Relaxed structures: GaN/In0.1875Al0.3125Ga0.5N on GaN(0001)

Each layer is strained to the substrate's lattice, and an alloy is one quasirandom cell.

A superlattice of the two layers (Al6Ga38In4N48), relaxed in r2SCAN:
96
Lattice="6.364 0 0 -3.182 5.5114 0 0 0 31.315" pbc="T T T"
N -0.019 1.836 0.608
N 3.17 1.841 0.623
N -1.61 4.584 0.57
N 1.578 4.59 0.803
Ga 1.574 0.91 1.252
Ga 4.759 0.937 1.311
Ga -0.038 3.663 1.301
Ga 3.19 3.666 1.313
N 1.579 0.914 3.22
N 4.761 0.929 3.257
N -0.024 3.667 3.251
N 3.183 3.668 3.258
Ga -0.007 1.833 3.889
Ga 3.166 1.832 3.89
Ga -1.601 4.596 3.895
Ga 1.578 4.59 3.868
N -0.005 1.835 5.84
N 3.171 1.835 5.84
N -1.598 4.595 5.844
N 1.583 4.592 5.827
Ga 1.583 0.918 6.486
Ga 4.766 0.916 6.473
Ga -0.005 3.674 6.476
Ga 3.172 3.674 6.475
N 1.588 0.919 8.435
N 4.77 0.918 8.426
N -0.003 3.674 8.428
N 3.178 3.674 8.428
Ga -0.005 1.838 9.069
Ga 3.181 1.838 9.07
Ga -1.594 4.591 9.07
Ga 1.588 4.593 9.069
N -0.001 1.839 11.022
N 3.186 1.839 11.022
N -1.59 4.592 11.023
N 1.592 4.594 11.021
Ga 1.593 0.92 11.653
Ga 4.774 0.918 11.665
Ga 0.004 3.676 11.662
Ga 3.181 3.676 11.664
N 1.595 0.923 13.602
N 4.78 0.919 13.62
N 0.01 3.676 13.616
N 3.183 3.677 13.615
Ga 0.01 1.838 14.25
Ga -1.584 4.6 14.24
Ga 3.184 1.837 14.25
Ga 1.596 4.595 14.271
N 0.018 1.838 16.2
N 3.184 1.836 16.2
N -1.579 4.605 16.18
N 1.6 4.596 16.237
Ga 4.785 0.944 16.844
Ga -0.013 3.671 16.841
Ga 3.216 3.673 16.833
Ga 1.599 0.915 16.859
N 1.601 0.876 18.829
N 4.788 1.041 18.787
N -0.125 3.649 18.782
N 3.333 3.652 18.764
Ga 3.183 1.862 19.446
Ga 0.024 1.857 19.467
Al -1.583 4.588 19.464
In 1.608 4.581 19.465
N 0.138 1.881 21.436
N 3.067 1.89 21.392
N -1.588 4.63 21.399
N 1.614 4.49 21.558
Al 1.621 0.916 22.06
Ga -0.005 3.691 22.123
In 4.768 0.953 22.162
Ga 3.209 3.667 22.156
N 1.736 0.838 23.967
N 0.001 3.81 24.076
N 3.196 3.662 24.156
N 4.661 0.847 24.267
Al -1.574 4.605 24.701
In 0.061 1.834 24.779
Al 3.165 1.82 24.751
Al 1.585 4.575 24.76
N -1.597 4.604 26.614
N 3.14 1.827 26.652
N 1.577 4.567 26.678
N 0.006 1.826 26.879
Ga 4.734 0.912 27.332
Ga 3.193 3.662 27.311
Ga 1.6 0.89 27.407
Ga -0.033 3.687 27.368
N 4.743 1.013 29.266
N 3.304 3.64 29.264
N -0.141 3.655 29.304
N 1.587 0.865 29.371
Ga -0.027 1.839 29.946
Ga 3.177 1.844 29.972
Al -1.606 4.577 29.974
In 1.589 4.581 30.006
